Relaxed structures from a DFT study of an O vacancy near the interface of amorphous Al2O3 on β-Ga2O3(-201)

They can include metastable forms and reference structures, such as a clean host or a free molecule. Learned potentials proposed many of the starting structures, and made any amorphous part.

A reaction's end (Al48Ga60HO161, charge +1), relaxed in HSE06:
270
Lattice="10.5862 0 0 0.3246 10.5813 0 0 0 25.3893" pbc="T T T"
Al 0.465 9.928 0.019
Ga 5.971 8.676 0.11
Ga 3.677 6.648 0.206
Ga 9.883 2.242 0.346
Ga 7.837 0.135 0.413
Ga 1.69 4.225 0.432
O 3.375 4.846 0.819
O 5.447 6.933 0.768
O 7.606 9.069 1.024
O 0.992 2.661 1.082
O 0.401 5.503 1.068
O 4.765 9.94 1.103
O 9.598 0.456 1.172
O 3.886 1.898 1.235
O 6.216 4.006 1.153
O 8.398 6.123 1.162
O 6.657 1.42 1.261
O 2.617 7.673 1.289
O 10.493 8.475 1.307
O 1.849 10.413 1.316
O 8.83 3.371 1.418
Ga 6.456 5.874 1.997
Ga 4.341 3.75 2.072
Ga 2.08 1.588 2.225
Ga 1.043 7.17 2.236
Ga 8.696 8.008 2.165
Ga 3.218 9.262 2.15
Ga 5.07 0.777 2.399
Ga 7.278 2.887 2.464
Ga 9.389 4.93 2.468
Ga 10.853 10.09 2.616
O 4.943 5.296 3.116
O 7.121 7.347 3.132
O 2.771 3.196 3.167
O 3.317 0.373 3.294
O 5.51 2.513 3.319
O 9.903 6.69 3.257
O 7.677 4.619 3.356
O 2.075 6.015 3.433
O 4.286 8.173 3.417
O 1.488 8.81 3.405
O 9.263 9.43 3.431
O 0.63 1.06 3.479
O 6.451 10.244 3.505
O 8.326 1.758 3.603
O 10.525 3.918 3.582
Ga 3.787 6.481 3.94
Ga 5.989 8.519 3.984
Ga 7.802 0.082 4.115
Ga 10.016 2.248 4.134
Ga 1.664 4.342 4.065
Ga 3.19 0.498 5.146
Ga 9.78 6.837 5.123
Ga 5.385 2.624 5.161
Ga 7.573 4.739 5.195
Ga 1.397 8.916 5.239
O 4.89 0.945 5.71
O 9.269 5.175 5.748
O 0.866 7.244 5.748
O 3.076 9.408 5.749
O 7.074 3.061 5.755
O 1.509 4.464 5.943
O 6.427 5.933 5.947
O 3.678 6.576 5.864
O 8.635 8.011 5.934
O 5.872 8.676 5.879
O 7.71 0.209 5.958
O 2.067 1.683 5.989
O 9.889 2.362 5.993
O 4.25 3.791 5.99
O 10.821 10.129 5.988
Ga 4.853 5.381 6.923
Ga 7.074 7.459 6.922
Ga 4.102 8.328 6.941
Ga 6.267 10.421 6.906
Ga 0.509 1.098 6.997
Ga 8.147 1.97 6.955
Ga 2.664 3.232 6.972
Ga 10.299 4.11 6.995
Ga 1.906 6.208 6.974
Ga 9.257 9.549 6.954
O 6.575 1.381 7.929
O 7.472 9.174 7.941
O 9.324 0.738 7.99
O 0.92 2.889 8.021
O 8.734 3.514 8.027
O 3.118 5.002 8.015
O 0.354 5.627 8.022
O 5.279 7.104 7.988
O 2.533 7.761 7.959
O 4.726 9.877 7.954
O 1.55 0.042 8.233
O 3.698 2.173 8.232
O 5.903 4.328 8.188
O 8.101 6.411 8.218
O 10.283 8.485 8.207
Ga 5.412 2.615 8.531
Ga 3.25 0.468 8.76
Ga 7.603 4.75 8.758
Ga 9.793 6.825 8.795
Ga 1.38 8.942 8.762
Ga 7.395 9.234 9.783
Ga 9.092 0.93 9.858
Ga 0.77 3.021 9.884
Ga 3.022 5.095 9.884
Ga 5.166 7.21 9.855
O 0.239 1.339 10.396
O 5.73 2.672 10.447
O 2.509 3.416 10.442
H 6.4 3.396 10.419
O 6.884 7.593 10.409
O 9.067 9.718 10.364
O 4.721 5.524 10.486
O 6.213 10.447 10.537
O 3.111 0.636 10.618
O 7.449 4.719 10.638
O 4.046 8.426 10.646
O 1.268 9.066 10.629
O 10.223 4.236 10.705
O 1.887 6.317 10.681
O 9.668 6.963 10.676
Ga 6.971 1.268 11.133
Ga 1.31 0.254 11.6
Ga 4.647 10.036 11.647
Ga 0.318 5.8 11.678
Ga 2.49 7.883 11.665
Ga 10.103 8.741 11.661
Ga 3.417 2.356 11.786
Ga 7.915 6.743 11.772
Ga 8.682 3.877 11.869
Ga 5.689 4.673 11.954
O 1.855 1.794 12.641
O 10.681 10.291 12.62
O 4.577 1.163 12.701
O 4.107 3.942 12.652
O 8.534 8.258 12.684
O 2.851 9.603 12.667
O 7.503 0.51 12.789
O 9.654 2.585 12.805
O 6.976 3.488 12.792
O 9.107 5.507 12.82
O 6.351 6.205 12.755
O 0.688 7.535 12.786
O 5.687 8.964 12.838
O 1.288 4.68 12.871
O 3.487 6.83 12.954
Ga 9.206 0.899 13.364
Ga 0.754 3.02 13.411
Ga 7.353 9.427 13.431
Ga 2.945 5.16 13.486
Ga 5.131 7.371 13.524
Al 2.779 9.761 14.439
Al 4.65 1.226 14.492
Al 6.901 3.4 14.586
Al 0.56 7.674 14.614
Al 9.138 5.546 14.669
O 4.439 10.166 14.94
O 6.28 1.774 14.971
O 1.281 0.269 15.144
O 8.573 3.909 15.079
O 0.196 6.006 15.129
O 9.069 0.989 15.182
O 0.712 2.922 15.222
O 5.665 4.562 15.22
O 2.16 8.263 15.165
O 3.513 2.329 15.35
O 2.878 5.056 15.28
O 8 6.718 15.342
O 5.322 7.412 15.348
O 7.253 9.535 15.261
O 9.976 8.779 15.411
Al 1.845 1.73 16.011
Al 6.423 6.11 15.953
Al 7.279 0.709 16.131
Al 4.059 3.905 16.124
Al 9.64 2.763 16.232
Al 5.55 9.095 16.192
Al 10.489 10.381 16.182
Al 1.371 5.189 16.478
Al 8.453 8.329 16.457
O 7.945 2.311 17.015
Al 2.328 8.349 16.981
O 5.622 0.163 17.06
O 0.087 1.399 17.126
O 10.494 4.198 17.194
O 8.699 10.237 17.247
O 6.743 8.111 17.349
O 3.937 9.084 17.267
O 2.663 4.206 17.443
O 6.926 5.27 17.406
O 1.5 6.815 17.351
O 2.586 1.065 17.55
O 1.028 9.495 17.451
O 5.094 3.529 17.674
O 9.305 7.208 17.715
Al 4.074 0.172 17.923
Al 6.971 3.417 18.094
Al 1.059 0.458 18.295
Al 8.211 5.954 18.375
Al 3.817 4.128 18.744
Al 0.326 7.423 18.709
Al 7.781 0.52 18.851
Al 10.217 4.112 18.927
O 8.466 4.258 18.971
Al 6.618 8.269 19.129
O 6.631 1.915 19.158
O 10.694 5.751 19.563
O 2.101 7.912 19.622
O 4.364 0.452 19.668
O 4.171 5.572 19.674
O 7.476 6.806 19.73
O 4.915 8.345 19.715
O 7.541 9.623 19.725
O 9.138 0.682 19.901
O 0.459 2.872 19.856
O 10.303 8.59 19.928
O 1.161 0.181 19.958
O 3.482 2.941 20.003
Al 3.602 7.184 20.131
Al 5.218 2.068 20.279
Al 1.933 3.063 20.821
Al 1.232 9.111 20.846
Al 4.41 9.719 20.796
Al 10.522 1.272 20.914
Al 9.061 9.596 20.882
O 5.806 3.719 20.965
Al 5.025 5.299 21.346
Al 0.319 5.814 21.313
Al 7.983 6.488 21.403
O 1.659 4.652 21.669
O 9.235 5.227 21.838
O 4.089 6.862 21.808
O 2.913 9.424 21.763
O 8.651 8.02 21.925
O 10.601 10.235 21.925
O 5.412 1.471 21.97
O 1.562 1.822 21.955
O 0.907 7.311 22.003
O 6.404 6.236 22.079
O 5.536 9.319 22.085
O 9.491 2.2 22.244
O 8.146 10.53 22.332
Al 6.161 0.062 22.749
Al 5.606 3.13 22.758
O 4.286 4.401 22.764
Al 5.483 7.644 22.823
Al 8.888 3.726 22.902
Al 9.262 0.638 23.218
Al 2.645 4.751 23.165
O 7.19 3.687 23.489
Al 3.106 9.402 23.552
Al 1.733 1.712 23.675
Al 0.981 7.363 23.733
Al 8.628 8.29 23.67
O 6.918 7.966 23.983
O 3.051 0.525 24.097
O 2.054 3.401 24.146
O 2.198 6.123 24.215
O 9.867 7.035 24.239
O 4.269 8.154 24.187
O 1.531 8.942 24.261
O 0.238 1.02 24.361
O 5.269 2.41 24.404
O 9.745 4.14 24.412
O 9.418 9.719 24.405
O 6.192 10.492 24.502
O 8.262 1.662 24.683
Al 4.487 0.965 25.135
Al 6.819 2.863 25.136
Al 9.588 5.651 25.292
